Relaxed structures from a DFT study of Ga on Mo's site at the 1/2⟨111⟩ edge dislocation in Mo (Im-3m)

They can include metastable forms and reference structures, such as a clean host or a free molecule. Learned potentials proposed many of the starting structures, and made any amorphous part.

The defect in the dipole's cell (GaMo608), relaxed in PBEsol with the first 428 atoms held:
609
Lattice="39.4671 0 0 0.48 30.9928 -2.5555 0 0 7.6665" pbc="T T T"
Mo 0.737 15.525 -1.279
Mo 19.166 15.548 -1.276
Mo 3.352 15.666 -1.283
Mo 16.553 15.688 -1.271
Mo 5.978 15.79 -1.285
Mo 13.926 15.808 -1.269
Mo 8.623 15.868 -1.281
Mo 11.278 15.875 -1.274
Mo 3.249 20.169 -1.292
Mo 16.651 20.191 -1.264
Mo 5.921 20.255 -1.288
Mo 8.605 20.305 -1.281
Mo 11.294 20.31 -1.274
Mo 13.979 20.27 -1.267
Mo 19.516 24.539 -1.283
Mo 39.84 24.508 -1.276
Mo 3.116 24.606 -1.279
Mo 16.776 24.633 -1.279
Mo 5.853 24.684 -1.278
Mo 8.585 24.732 -1.278
Mo 11.314 24.739 -1.277
Mo 14.043 24.704 -1.277
Mo 22.545 28.731 -1.287
Mo 36.798 28.696 -1.271
Mo 39.632 28.833 -1.274
Mo 19.711 28.874 -1.284
Mo 2.982 28.958 -1.275
Mo 16.897 29.002 -1.282
Mo 5.782 29.067 -1.276
Mo 8.563 29.141 -1.276
Mo 14.105 29.103 -1.283
Mo 11.332 29.156 -1.281
Mo 7.921 9.15 -0.061
Mo 0.536 0.027 -0.001
Mo 17.433 0.123 -0.001
Mo 3.369 0.162 -0.002
Mo 6.193 0.287 -0.003
Mo 14.602 0.259 -0.001
Mo 8.998 0.365 -0.001
Mo 11.792 0.355 -0.001
Mo 26 4.092 0.002
Mo 28.751 4.053 -0.001
Mo 31.499 4.063 -0.003
Mo 34.255 4.121 -0.004
Mo 23.237 4.174 0.003
Mo 37.024 4.211 -0.005
Mo 0.342 4.321 -0.009
Mo 20.457 4.281 0.006
Mo 3.151 4.448 -0.015
Mo 17.654 4.41 0.012
Mo 6.005 4.602 -0.018
Mo 14.806 4.567 0.015
Mo 11.882 4.737 0
Mo 8.942 4.756 -0.001
Mo 26.061 8.509 -0.007
Mo 28.769 8.474 -0.003
Mo 31.477 8.481 0.001
Mo 34.185 8.527 0.005
Mo 23.36 8.578 -0.009
Mo 36.887 8.604 0.007
Mo 20.668 8.673 -0.008
Mo 39.581 8.703 0.005
Mo 2.783 8.817 0
Mo 17.996 8.785 -0.003
Mo 15.368 8.926 0.015
Mo 5.402 8.957 -0.021
Mo 10.372 9.237 0.008
Mo 20.845 13.179 -0.012
Mo 39.395 13.207 0.009
Mo 2.541 13.349 0.006
Mo 18.233 13.32 -0.008
Mo 5.145 13.5 0.004
Mo 15.631 13.474 -0.004
Mo 7.76 13.626 0.002
Mo 13.021 13.609 -0.001
Mo 10.391 13.67 0
Mo 2.426 17.883 -0.013
Mo 18.353 17.864 0.012
Mo 5.066 17.995 -0.012
Mo 15.719 17.981 0.014
Mo 7.724 18.072 -0.007
Mo 10.396 18.096 0.002
Mo 13.065 18.064 0.01
Mo 2.286 22.367 -0.008
Mo 15.813 22.448 0.007
Mo 18.508 22.36 0.006
Mo 4.986 22.452 -0.007
Mo 7.693 22.509 -0.004
Mo 10.401 22.529 0.001
Mo 13.109 22.507 0.004
Mo 21.483 26.634 -0.013
Mo 38.8 26.642 0.008
Mo 2.124 26.756 0.004
Mo 18.688 26.756 -0.007
Mo 4.898 26.854 0.002
Mo 7.657 26.924 0.001
Mo 10.407 26.95 0
Mo 13.156 26.926 -0.003
Mo 15.914 26.857 -0.004
Mo 30.145 30.628 -0.002
Mo 27.348 30.669 -0.003
Mo 32.944 30.681 0
Mo 24.531 30.783 -0.001
Mo 35.763 30.797 -0.001
Mo 21.696 30.924 -0.001
Mo 38.594 30.931 -0.001
Mo 12.836 9.119 0.058
Mo 4.847 6.682 1.25
Mo 7.726 6.818 1.226
Mo 30.587 1.847 1.276
Mo 25.041 1.926 1.281
Mo 27.819 1.855 1.279
Mo 33.362 1.905 1.274
Mo 22.242 2.038 1.281
Mo 36.157 2.006 1.274
Mo 38.969 2.127 1.272
Mo 19.421 2.17 1.283
Mo 2.33 2.26 1.269
Mo 16.58 2.319 1.285
Mo 5.179 2.408 1.269
Mo 8.033 2.543 1.271
Mo 13.721 2.477 1.281
Mo 10.875 2.571 1.279
Mo 25.12 6.316 1.276
Mo 27.85 6.268 1.276
Mo 30.578 6.262 1.276
Mo 33.309 6.298 1.277
Mo 22.385 6.396 1.278
Mo 36.044 6.367 1.277
Mo 19.643 6.496 1.283
Mo 38.785 6.46 1.275
Mo 2.066 6.567 1.267
Mo 16.886 6.612 1.296
Mo 14.068 6.742 1.31
Mo 11.056 6.852 1.3
Mo 22.534 10.842 1.262
Mo 38.594 10.906 1.29
Mo 1.764 11.03 1.288
Mo 19.887 10.957 1.265
Mo 17.268 11.093 1.27
Mo 4.369 11.178 1.281
Mo 14.681 11.264 1.281
Mo 6.945 11.353 1.271
Mo 12.107 11.42 1.286
Mo 9.524 11.462 1.274
Mo 1.608 15.573 1.275
Mo 17.425 15.642 1.284
Mo 4.225 15.71 1.271
Mo 6.857 15.822 1.271
Mo 14.804 15.772 1.287
Mo 9.509 15.879 1.276
Mo 12.163 15.86 1.284
Mo 1.477 20.097 1.264
Mo 4.138 20.201 1.263
Mo 14.872 20.248 1.29
Mo 17.538 20.157 1.291
Mo 6.814 20.276 1.27
Mo 9.502 20.311 1.276
Mo 12.19 20.302 1.284
Mo 1.288 24.542 1.279
Mo 4.029 24.635 1.277
Mo 17.689 24.604 1.276
Mo 6.765 24.704 1.276
Mo 9.495 24.739 1.278
Mo 12.223 24.732 1.278
Mo 14.953 24.684 1.278
Mo 23.495 28.68 1.269
Mo 37.745 28.743 1.284
Mo 20.653 28.828 1.27
Mo 1.106 28.876 1.282
Mo 3.917 28.997 1.28
Mo 17.833 28.961 1.272
Mo 6.712 29.097 1.28
Mo 12.255 29.145 1.275
Mo 15.033 29.074 1.272
Mo 9.486 29.154 1.278
Mo 37.95 4.246 2.55
Mo 1.275 4.361 2.545
Mo 4.096 4.495 2.539
Mo 6.971 4.659 2.537
Mo 26.964 8.493 2.55
Mo 21.564 8.639 2.547
Mo 24.26 8.552 2.547
Mo 6.254 9.014 2.521
Mo 8.748 9.203 2.507
Mo 19.102 13.271 2.546
Mo 3.303 17.923 2.542
Mo 5.95 18.025 2.544
Mo 3.185 22.398 2.547
Mo 5.887 22.475 2.549
Mo 19.617 26.718 2.547
Mo 1.48 0.072 2.554
Mo 18.378 0.075 2.554
Mo 4.312 0.206 2.554
Mo 15.544 0.216 2.554
Mo 7.13 0.321 2.553
Mo 12.727 0.331 2.556
Mo 9.93 0.373 2.554
Mo 24.16 4.143 2.558
Mo 26.917 4.074 2.557
Mo 29.666 4.051 2.554
Mo 32.417 4.078 2.552
Mo 35.176 4.148 2.552
Mo 21.386 4.243 2.561
Mo 18.592 4.365 2.566
Mo 15.761 4.51 2.57
Mo 12.871 4.684 2.567
Mo 9.923 4.78 2.555
Mo 29.671 8.472 2.554
Mo 32.38 8.492 2.558
Mo 35.087 8.55 2.561
Mo 37.787 8.635 2.562
Mo 1.008 8.739 2.56
Mo 18.882 8.746 2.551
Mo 3.665 8.86 2.552
Mo 16.235 8.876 2.562
Mo 13.665 9.045 2.599
Mo 11.18 9.222 2.593
Mo 0.801 13.253 2.564
Mo 3.409 13.399 2.561
Mo 16.498 13.422 2.551
Mo 6.015 13.547 2.559
Mo 13.892 13.569 2.553
Mo 8.635 13.652 2.557
Mo 11.269 13.661 2.556
Mo 16.6 17.945 2.569
Mo 13.952 18.041 2.567
Mo 8.614 18.086 2.55
Mo 11.287 18.092 2.56
Mo 16.712 22.421 2.562
Mo 8.596 22.52 2.553
Mo 11.304 22.526 2.557
Mo 14.012 22.491 2.56
Mo 39.732 26.682 2.562
Mo 3.05 26.791 2.558
Mo 16.837 26.826 2.55
Mo 5.819 26.882 2.557
Mo 8.574 26.938 2.556
Mo 11.323 26.948 2.554
Mo 14.074 26.907 2.552
Mo 28.282 30.645 2.554
Mo 31.076 30.636 2.555
Mo 25.472 30.74 2.554
Mo 33.881 30.716 2.556
Mo 36.706 30.841 2.555
Mo 22.642 30.876 2.555
Mo 39.539 30.976 2.555
Mo 28.742 1.844 3.833
Mo 25.969 1.896 3.836
Mo 31.511 1.86 3.83
Mo 34.292 1.935 3.829
Mo 23.177 1.997 3.836
Mo 37.092 2.045 3.829
Mo 20.364 2.124 3.837
Mo 0.443 2.17 3.827
Mo 3.277 2.308 3.824
Mo 17.53 2.267 3.84
Mo 14.674 2.425 3.839
Mo 6.132 2.458 3.825
Mo 8.98 2.568 3.826
Mo 11.822 2.555 3.837
Mo 26.031 6.296 3.831
Mo 28.759 6.262 3.831
Mo 31.488 6.269 3.831
Mo 34.22 6.318 3.832
Mo 23.297 6.366 3.832
Mo 36.957 6.397 3.832
Mo 0.233 6.494 3.828
Mo 20.558 6.461 3.835
Mo 2.987 6.605 3.816
Mo 17.809 6.572 3.845
Mo 5.788 6.724 3.801
Mo 8.73 6.847 3.791
Mo 36.823 10.834 3.845
Mo 20.767 10.916 3.819
Mo 39.476 10.945 3.845
Mo 18.138 11.045 3.824
Mo 2.636 11.076 3.842
Mo 5.231 11.236 3.833
Mo 15.54 11.203 3.832
Mo 7.805 11.399 3.826
Mo 12.967 11.376 3.841
Mo 10.387 11.468 3.835
Mo 2.48 15.62 3.828
Mo 18.296 15.595 3.837
Mo 15.679 15.732 3.841
Mo 5.101 15.752 3.825
Mo 7.739 15.848 3.828
Mo 13.045 15.837 3.841
Mo 10.394 15.881 3.835
Mo 2.362 20.134 3.819
Mo 18.423 20.121 3.846
Mo 5.028 20.23 3.821
Mo 15.762 20.221 3.846
Mo 7.709 20.293 3.827
Mo 10.398 20.313 3.834
Mo 13.085 20.288 3.841
Mo 2.202 24.575 3.833
Mo 18.602 24.572 3.83
Mo 4.942 24.661 3.832
Mo 7.675 24.72 3.832
Mo 10.405 24.741 3.833
Mo 13.133 24.72 3.833
Mo 15.864 24.66 3.832
Mo 35.848 28.646 3.84
Mo 21.598 28.781 3.825
Mo 38.689 28.789 3.839
Mo 2.045 28.918 3.836
Mo 18.771 28.919 3.827
Mo 4.851 29.034 3.835
Mo 15.964 29.04 3.828
Mo 7.638 29.122 3.835
Mo 13.179 29.128 3.829
Mo 10.409 29.159 3.832
Mo 15.018 6.695 3.86
Mo 12.106 6.833 3.881
Mo 19.324 0.027 5.11
Mo 2.425 0.117 5.11
Mo 5.254 0.248 5.109
Mo 16.488 0.17 5.109
Mo 8.065 0.348 5.109
Mo 13.663 0.298 5.111
Mo 10.86 0.369 5.109
Mo 25.081 4.116 5.113
Mo 27.834 4.061 5.111
Mo 30.582 4.054 5.108
Mo 33.335 4.097 5.107
Mo 22.313 4.207 5.115
Mo 36.099 4.179 5.106
Mo 19.526 4.322 5.119
Mo 38.878 4.283 5.103
Mo 2.211 4.403 5.099
Mo 5.047 4.546 5.093
Mo 16.71 4.458 5.126
Mo 13.843 4.626 5.127
Mo 7.948 4.712 5.099
Mo 10.895 4.772 5.108
Mo 25.16 8.528 5.103
Mo 27.866 8.482 5.106
Mo 30.574 8.474 5.11
Mo 33.283 8.508 5.114
Mo 22.462 8.607 5.102
Mo 35.988 8.576 5.117
Mo 19.774 8.708 5.104
Mo 38.685 8.668 5.117
Mo 1.898 8.776 5.114
Mo 17.114 8.829 5.112
Mo 4.54 8.907 5.101
Mo 14.512 8.981 5.139
Mo 7.095 9.082 5.061
Mo 9.574 9.234 5.087
Mo 19.972 13.224 5.099
Mo 38.521 13.163 5.121
Mo 1.672 13.3 5.119
Mo 4.277 13.45 5.115
Mo 17.365 13.37 5.104
Mo 14.762 13.523 5.107
Mo 6.886 13.59 5.114
Mo 12.146 13.64 5.111
Mo 9.513 13.667 5.112
Mo 1.55 17.84 5.099
Mo 17.478 17.906 5.124
Mo 4.184 17.96 5.098
Mo 14.837 18.013 5.123
Mo 6.836 18.051 5.101
Mo 9.504 18.094 5.109
Mo 12.177 18.081 5.118
Mo 1.388 22.334 5.103
Mo 4.085 22.426 5.103
Mo 17.611 22.392 5.118
Mo 6.79 22.494 5.105
Mo 9.499 22.527 5.11
Mo 12.207 22.519 5.113
Mo 14.913 22.471 5.117
Mo 1.196 26.72 5.116
Mo 20.548 26.677 5.101
Mo 3.974 26.824 5.113
Mo 17.761 26.792 5.105
Mo 6.739 26.905 5.112
Mo 9.491 26.947 5.111
Mo 12.239 26.94 5.108
Mo 14.993 26.884 5.107
Mo 29.214 30.631 5.111
Mo 26.411 30.701 5.109
Mo 32.009 30.654 5.112
Mo 23.587 30.829 5.11
Mo 34.821 30.755 5.111
Mo 37.65 30.886 5.111
Mo 20.75 30.972 5.11
Mo 12.011 9.179 5.168
Mo 6.746 6.771 6.35
Mo 29.665 1.842 6.388
Mo 26.895 1.872 6.391
Mo 32.435 1.88 6.385
Mo 24.11 1.959 6.391
Mo 35.223 1.969 6.385
Mo 21.304 2.08 6.392
Mo 38.03 2.085 6.383
Mo 1.385 2.214 6.382
Mo 18.477 2.218 6.394
Mo 4.227 2.357 6.38
Mo 15.628 2.372 6.396
Mo 7.084 2.505 6.384
Mo 12.77 2.521 6.391
Mo 9.927 2.575 6.386
Mo 24.209 6.34 6.387
Mo 26.94 6.28 6.386
Mo 29.668 6.26 6.387
Mo 32.398 6.281 6.387
Mo 35.132 6.341 6.387
Mo 21.472 6.427 6.389
Mo 37.871 6.428 6.387
Mo 1.149 6.53 6.381
Mo 18.727 6.533 6.397
Mo 3.913 6.644 6.367
Mo 15.956 6.653 6.412
Mo 13.098 6.794 6.433
Mo 9.837 6.851 6.375
Mo 21.649 10.878 6.373
Mo 37.71 10.868 6.401
Mo 0.888 10.987 6.401
Mo 19.011 11 6.377
Mo 3.505 11.125 6.396
Mo 16.403 11.146 6.383
Mo 6.089 11.297 6.385
Mo 13.826 11.325 6.396
Mo 8.665 11.438 6.381
Mo 11.248 11.452 6.396
Ga 29.683 19.516 -1.282
Mo 27.07 19.624 -1.296
Mo 32.298 19.604 -1.265
Mo 24.529 19.795 -1.283
Mo 34.84 19.77 -1.276
Mo 37.44 19.929 -1.288
Mo 21.928 19.954 -1.271
Mo 0.591 20.057 -1.291
Mo 19.309 20.082 -1.267
Mo 27.966 24.158 -1.336
Mo 25.059 24.304 -1.309
Mo 22.266 24.426 -1.293
Mo 37.086 24.397 -1.263
Mo 28.254 28.441 -1.284
Mo 31.095 28.431 -1.272
Mo 33.943 28.545 -1.272
Mo 25.403 28.572 -1.285
Mo 31.361 24.145 -1.225
Mo 34.286 24.279 -1.247
Mo 28.786 12.912 -0.007
Mo 31.459 12.917 0.003
Mo 26.122 12.962 -0.013
Mo 34.123 12.978 0.007
Mo 23.472 13.055 -0.015
Mo 36.767 13.081 0.011
Mo 28.797 17.315 0.008
Mo 26.178 17.432 0.001
Mo 31.421 17.38 -0.017
Mo 34.055 17.454 0
Mo 23.576 17.58 -0.001
Mo 36.658 17.608 -0.008
Mo 20.97 17.726 0.007
Mo 39.272 17.749 -0.009
Mo 28.879 21.793 -0.035
Mo 31.304 21.763 0.04
Mo 26.406 21.953 -0.047
Mo 33.806 22.001 0.037
Mo 23.839 22.12 -0.014
Mo 36.402 22.141 0.002
Mo 21.19 22.254 0.002
Mo 39.065 22.264 -0.005
Mo 30.154 26.213 -0.003
Mo 27.207 26.311 -0.018
Mo 33.107 26.345 0.017
Mo 24.313 26.489 -0.017
Mo 35.98 26.508 0.015
Mo 27.987 19.58 1.231
Mo 26.005 24.256 1.241
Mo 25.199 10.75 1.263
Mo 27.883 10.7 1.27
Mo 30.57 10.688 1.276
Mo 33.257 10.728 1.285
Mo 35.935 10.802 1.289
Mo 27.91 15.141 1.27
Mo 30.566 15.124 1.28
Mo 25.271 15.229 1.266
Mo 33.205 15.193 1.281
Mo 35.845 15.294 1.284
Mo 22.648 15.357 1.269
Mo 38.461 15.431 1.279
Mo 20.036 15.499 1.277
Mo 30.56 19.537 1.301
Mo 25.396 19.734 1.273
Mo 33.121 19.652 1.296
Mo 35.695 19.827 1.272
Mo 22.807 19.904 1.278
Mo 20.183 20.042 1.29
Mo 38.306 19.973 1.268
Mo 29.001 24.146 1.259
Mo 32.349 24.17 1.323
Mo 35.229 24.323 1.305
Mo 23.188 24.387 1.256
Mo 38.007 24.435 1.286
Mo 20.43 24.503 1.27
Mo 29.199 28.427 1.274
Mo 26.356 28.52 1.272
Mo 32.041 28.458 1.282
Mo 34.897 28.595 1.285
Mo 27.005 12.933 2.546
Mo 24.354 13.021 2.541
Mo 21.719 13.135 2.542
Mo 37.528 17.655 2.548
Mo 0.675 17.796 2.545
Mo 29.693 21.773 2.546
Mo 27.234 21.881 2.493
Mo 24.704 22.073 2.535
Mo 0.49 22.299 2.549
Mo 25.272 26.43 2.539
Mo 22.421 26.589 2.541
Mo 29.677 12.91 2.553
Mo 32.35 12.927 2.559
Mo 35.005 13.01 2.565
Mo 37.646 13.12 2.566
Mo 29.681 17.328 2.553
Mo 27.051 17.389 2.552
Mo 32.312 17.377 2.553
Mo 24.443 17.526 2.556
Mo 34.923 17.505 2.551
Mo 21.84 17.679 2.56
Mo 19.228 17.819 2.565
Mo 32.142 21.858 2.615
Mo 34.665 22.048 2.575
Mo 22.077 22.213 2.554
Mo 37.287 22.186 2.554
Mo 19.405 22.326 2.561
Mo 31.137 26.245 2.55
Mo 28.197 26.26 2.558
Mo 34.069 26.401 2.571
Mo 36.925 26.556 2.569
Mo 26.094 10.732 3.82
Mo 28.779 10.689 3.829
Mo 31.467 10.698 3.834
Mo 34.154 10.745 3.842
Mo 23.421 10.809 3.818
Mo 28.791 15.127 3.824
Mo 31.448 15.135 3.834
Mo 26.155 15.205 3.824
Mo 34.091 15.216 3.84
Mo 23.52 15.31 3.823
Mo 36.718 15.339 3.838
Mo 20.907 15.452 3.83
Mo 39.333 15.478 3.833
Mo 28.807 19.546 3.803
Mo 26.247 19.673 3.809
Mo 33.973 19.71 3.834
Mo 23.673 19.853 3.836
Mo 36.561 19.879 3.829
Mo 21.062 19.998 3.84
Mo 39.185 20.016 3.819
Mo 30.29 24.146 3.843
Mo 26.985 24.19 3.789
Mo 24.118 24.348 3.805
Mo 21.347 24.465 3.823
Mo 38.925 24.472 3.839
Mo 30.15 28.425 3.835
Mo 27.307 28.476 3.828
Mo 32.991 28.497 3.837
Mo 24.448 28.625 3.824
Mo 31.381 19.567 3.873
Mo 33.335 24.232 3.871
Mo 36.162 24.359 3.854
Mo 27.895 12.921 5.102
Mo 30.568 12.91 5.111
Mo 25.235 12.987 5.098
Mo 33.233 12.955 5.118
Mo 35.888 13.043 5.121
Mo 22.595 13.095 5.096
Mo 30.565 17.311 5.097
Mo 27.942 17.39 5.122
Mo 33.186 17.416 5.104
Mo 25.31 17.473 5.106
Mo 22.71 17.63 5.115
Mo 35.791 17.558 5.108
Mo 38.399 17.702 5.102
Mo 20.098 17.772 5.118
Mo 28.071 21.784 5.058
Mo 30.5 21.784 5.132
Mo 25.564 22.026 5.074
Mo 35.527 22.093 5.123
Mo 22.962 22.168 5.107
Mo 38.173 22.227 5.107
Mo 20.298 22.291 5.114
Mo 29.183 26.22 5.114
Mo 32.13 26.289 5.126
Mo 26.233 26.371 5.093
Mo 23.365 26.54 5.094
Mo 35.03 26.458 5.127
Mo 37.864 26.6 5.122
Mo 32.97 21.925 5.158
Mo 26.987 10.712 6.379
Mo 29.674 10.689 6.386
Mo 32.363 10.71 6.392
Mo 24.311 10.781 6.373
Mo 35.042 10.775 6.4
Mo 29.678 15.116 6.385
Mo 27.027 15.164 6.376
Mo 32.332 15.155 6.395
Mo 24.395 15.269 6.377
Mo 34.968 15.254 6.396
Mo 21.776 15.404 6.383
Mo 37.591 15.385 6.392
